Relaxed structures: R-3m LiCoO2(10-14) on Pmc21 AlInN2(100) [wurtzite (11-20)]

2 cells of LiCoO2(10-14) on 1 of AlInN2(100), with [1-210] along [001]; the film is strained by +2.1% and −4.2% in the plane and +0.5% along its normal. The learned potential PET-MAD placed the film on the substrate, for up to three pairs of terminations. DFT then relaxed up to 6 Å on each side of the interface, with the rest of the substrate held and the rest of the film rigid, and the same atoms of each slab alone.

The interface (12 Al, 18 Co, 12 In, 18 Li, 24 N and 36 O atoms), relaxed in r2SCAN+rVV10:
120
Lattice="5.3682 0 0 0 5.7621 0 0 0 50.4" pbc="T T F"
In 2.756 0.914 7.309
N 4.811 1.071 7.267
N 2.125 4.695 7.269
In 0.07 4.851 7.306
Al 5.357 1.951 8.828
N 1.869 2.113 8.812
N 4.555 3.653 8.812
Al 2.674 3.813 8.828
In 2.675 1.01 10.491
N 4.859 1.095 10.495
N 2.175 4.669 10.496
In 5.359 4.753 10.492
Al 0.011 1.957 12.127
N 1.888 2.109 12.127
N 4.572 3.653 12.127
Al 2.695 3.805 12.127
In 2.688 1.014 13.771
N 4.87 1.093 13.771
In 0.004 4.748 13.771
N 2.185 4.669 13.771
Al 0.011 1.957 15.415
N 1.888 2.109 15.415
N 4.572 3.653 15.415
Al 2.695 3.805 15.415
In 2.688 1.014 17.059
N 4.87 1.093 17.059
In 0.004 4.748 17.059
N 2.185 4.669 17.059
Al 0.011 1.957 18.703
N 1.888 2.109 18.703
N 4.572 3.653 18.703
Al 2.695 3.805 18.703
In 2.688 1.014 20.347
N 4.87 1.093 20.347
In 0.004 4.748 20.347
N 2.185 4.669 20.347
Al 0.022 1.923 21.965
N 1.898 2.134 22.003
N 4.582 3.624 22.003
Al 2.706 3.833 21.973
N 4.845 0.92 23.528
N 2.168 4.826 23.563
In 2.697 1.13 23.723
In 0.015 4.618 23.719
Al 5.348 1.847 25.025
N 1.657 2.417 25.073
N 4.351 3.339 25.094
Al 2.67 3.882 25.058
O 0.121 1.414 26.843
Co 1.55 2.675 27.006
Co 4.228 2.88 27.015
O 2.809 4.176 26.987
O 2.93 1.445 27.083
Li 1.533 0.018 27.215
O 0.228 4.147 27.192
Li 4.201 5.738 27.203
O 1.522 2.877 28.979
O 4.202 2.884 28.977
Li 0.164 1.371 29.098
Li 2.881 1.367 29.056
Co 0.19 4.2 29.065
Co 2.856 4.211 29.052
O 4.211 5.541 29.157
O 1.518 5.552 29.16
O 2.864 4.289 30.941
O 0.179 4.291 30.999
Li 1.518 2.743 31.052
Li 4.208 2.749 31.059
Co 1.522 5.626 31.065
Co 4.206 5.623 31.064
O 0.179 1.194 31.154
O 2.865 1.198 31.152
O 1.522 5.713 32.98
O 4.206 5.713 32.98
Co 0.179 1.284 33.063
Co 2.863 1.284 33.063
O 1.521 2.616 33.145
O 4.205 2.616 33.145
Li 0.18 4.165 33.065
Li 2.864 4.165 33.065
O 0.179 1.373 34.979
O 2.864 1.373 34.979
Co 1.521 2.706 35.062
Co 4.205 2.706 35.062
O 0.179 4.039 35.144
O 2.863 4.039 35.144
Li 1.522 5.588 35.064
Li 4.206 5.588 35.064
O 1.522 2.796 36.977
O 4.206 2.796 36.977
Li 0.18 1.248 37.062
Li 2.864 1.248 37.062
Co 0.179 4.129 37.06
Co 2.863 4.129 37.06
O 1.521 5.462 37.143
O 4.205 5.462 37.143
O 0.179 4.219 38.976
O 2.864 4.219 38.976
O 0.179 1.122 39.141
O 2.863 1.122 39.141
Li 1.522 2.671 39.061
Li 4.206 2.671 39.061
Co 1.521 5.552 39.059
Co 4.205 5.552 39.059
O 1.522 5.638 40.971
O 4.206 5.638 40.971
Co 0.18 1.198 41.071
Co 2.864 1.198 41.071
Li 0.177 4.132 41.107
Li 2.861 4.132 41.107
O 1.522 2.518 41.187
O 4.206 2.518 41.187
O 0.18 1.287 42.998
O 2.865 1.287 42.998
Co 1.522 2.65 43.012
Co 4.206 2.65 43.012
O 0.179 3.927 43.12
O 2.863 3.927 43.12
Li 1.525 5.447 43.126
Li 4.209 5.447 43.126

The strained slab of R-3m LiCoO2(10-14) alone (18 Co, 18 Li and 36 O atoms), relaxed in r2SCAN+rVV10:
72
Lattice="5.3682 0 0 0 5.7621 0 0 0 30.24" pbc="T T F"
O 0.181 1.462 7.059
O 2.865 1.462 7.059
Li 1.523 5.701 7.084
Li 4.207 5.701 7.084
Co 1.523 2.727 7.169
Co 4.207 2.727 7.169
O 0.181 4.092 7.198
O 2.865 4.092 7.198
O 1.523 2.868 9.007
O 4.207 2.868 9.007
Li 0.181 1.271 9.077
Li 2.865 1.271 9.077
Co 0.181 4.189 9.109
Co 2.865 4.189 9.109
O 1.523 5.516 9.21
O 4.207 5.516 9.21
O 0.181 4.268 11.036
O 2.865 4.268 11.036
Li 1.523 2.728 11.142
Li 4.207 2.728 11.142
Co 1.523 5.605 11.118
Co 4.207 5.605 11.118
O 0.181 1.18 11.202
O 2.865 1.18 11.202
O 1.523 5.694 13.035
O 4.207 5.694 13.035
Co 0.181 1.264 13.118
Co 2.865 1.264 13.118
Li 0.182 4.146 13.12
Li 2.866 4.146 13.12
O 1.523 2.597 13.2
O 4.207 2.597 13.2
O 0.181 1.354 15.034
O 2.865 1.354 15.034
Co 1.523 2.687 15.117
Co 4.207 2.687 15.117
Li 1.524 5.569 15.119
Li 4.208 5.569 15.119
O 0.181 4.02 15.199
O 2.865 4.02 15.199
O 1.523 2.777 17.033
O 4.207 2.777 17.033
Li 0.182 1.229 17.118
Li 2.866 1.229 17.118
Co 0.181 4.11 17.116
Co 2.865 4.11 17.116
O 1.523 5.442 17.198
O 4.207 5.442 17.198
O 0.181 4.2 19.032
O 2.865 4.2 19.032
Li 1.524 2.652 19.117
Li 4.208 2.652 19.117
Co 1.523 5.533 19.115
Co 4.207 5.533 19.115
O 0.181 1.103 19.197
O 2.865 1.103 19.197
O 1.524 5.618 21.026
O 4.208 5.618 21.026
Co 0.181 1.179 21.127
Co 2.866 1.179 21.127
O 1.524 2.499 21.242
O 4.208 2.499 21.242
Li 0.179 4.113 21.162
Li 2.863 4.113 21.162
O 0.182 1.268 23.053
O 2.866 1.268 23.053
Co 1.523 2.631 23.067
Co 4.207 2.631 23.067
O 0.181 3.908 23.175
O 2.865 3.908 23.175
Li 1.527 5.428 23.182
Li 4.211 5.428 23.182

The interface (12 Al, 18 Co, 12 In, 18 Li, 24 N and 36 O atoms), relaxed in r2SCAN+rVV10:
120
Lattice="5.3682 0 0 0 5.7621 0 0 0 50.4" pbc="T T F"
N 1.823 2.096 6.994
N 4.508 3.668 6.993
Al 0.074 2.176 7.308
Al 2.759 3.588 7.308
In 2.658 0.976 8.578
In 5.342 4.79 8.579
N 4.833 1.093 8.7
N 2.15 4.671 8.701
Al 0.015 1.969 10.337
N 1.902 2.084 10.289
N 4.587 3.679 10.288
Al 2.7 3.794 10.337
In 2.688 1.014 11.949
N 4.87 1.093 11.949
In 0.004 4.748 11.949
N 2.185 4.669 11.949
Al 0.011 1.957 13.594
N 1.888 2.109 13.594
N 4.572 3.653 13.594
Al 2.695 3.805 13.594
In 2.688 1.014 15.238
N 4.87 1.093 15.238
In 0.004 4.748 15.238
N 2.185 4.669 15.238
Al 0.011 1.957 16.882
N 1.888 2.109 16.882
N 4.572 3.653 16.882
Al 2.695 3.805 16.882
In 2.688 1.014 18.526
N 4.87 1.093 18.526
In 0.004 4.748 18.526
N 2.185 4.669 18.526
Al 0.011 1.957 20.17
N 1.888 2.109 20.17
N 4.572 3.653 20.17
Al 2.695 3.805 20.17
In 2.688 1.001 21.813
N 4.863 1.077 21.76
N 2.175 4.648 21.849
In 5.361 4.743 21.813
Al 5.364 1.921 23.419
N 1.878 2.067 23.504
N 4.56 3.612 23.453
Al 2.69 3.755 23.514
N 4.803 1.002 24.895
In 2.749 0.876 25.04
In 0.037 4.78 24.997
N 2.132 4.603 25.143
Li 4.885 1.47 26.89
O 0.729 3.015 27.204
O 3.421 2.988 27.208
Co 2.095 4.315 27.183
Co 4.742 4.21 27.414
O 0.737 5.64 27.426
O 3.411 5.666 27.407
Li 2.042 1.598 27.599
O 2.083 4.388 29.193
O 4.761 4.45 29.247
Li 3.428 2.848 29.321
Li 0.727 2.868 29.332
Co 0.741 5.732 29.324
Co 3.418 5.744 29.317
O 2.077 1.312 29.44
O 4.768 1.31 29.441
O 3.423 0.058 31.248
O 0.744 0.058 31.254
Co 2.083 1.395 31.344
Co 4.768 1.391 31.337
Li 2.085 4.276 31.316
O 0.741 2.732 31.425
O 3.428 2.731 31.425
Li 4.766 4.288 31.38
O 2.086 1.484 33.257
O 4.77 1.484 33.257
Co 0.744 2.817 33.34
Co 3.428 2.817 33.34
Li 0.745 5.698 33.342
Li 3.429 5.698 33.342
O 2.086 4.149 33.422
O 4.77 4.149 33.422
Li 2.087 1.359 35.341
Li 4.771 1.359 35.341
O 0.744 2.906 35.256
O 3.428 2.906 35.256
Co 2.086 4.239 35.339
Co 4.77 4.239 35.339
O 0.744 5.572 35.421
O 3.428 5.572 35.421
Li 0.745 2.781 37.34
Li 3.429 2.781 37.34
O 2.086 4.329 37.255
O 4.77 4.329 37.255
Co 0.744 5.662 37.338
Co 3.428 5.662 37.338
O 2.086 1.233 37.42
O 4.77 1.233 37.42
Co 2.086 1.323 39.336
Co 4.77 1.323 39.336
Li 2.087 4.204 39.338
Li 4.771 4.204 39.338
O 0.744 5.752 39.253
O 3.428 5.752 39.253
O 0.744 2.655 39.419
O 3.428 2.655 39.419
O 2.087 1.408 41.248
O 4.771 1.408 41.248
Co 0.744 2.731 41.348
Co 3.428 2.731 41.348
Li 0.742 5.665 41.384
Li 3.426 5.665 41.384
O 2.086 4.051 41.464
O 4.771 4.051 41.464
O 0.745 2.82 43.275
O 3.429 2.82 43.275
Co 2.086 4.183 43.289
Co 4.77 4.183 43.289
Li 2.089 1.218 43.403
Li 4.774 1.218 43.403
O 0.744 5.46 43.397
O 3.428 5.46 43.397
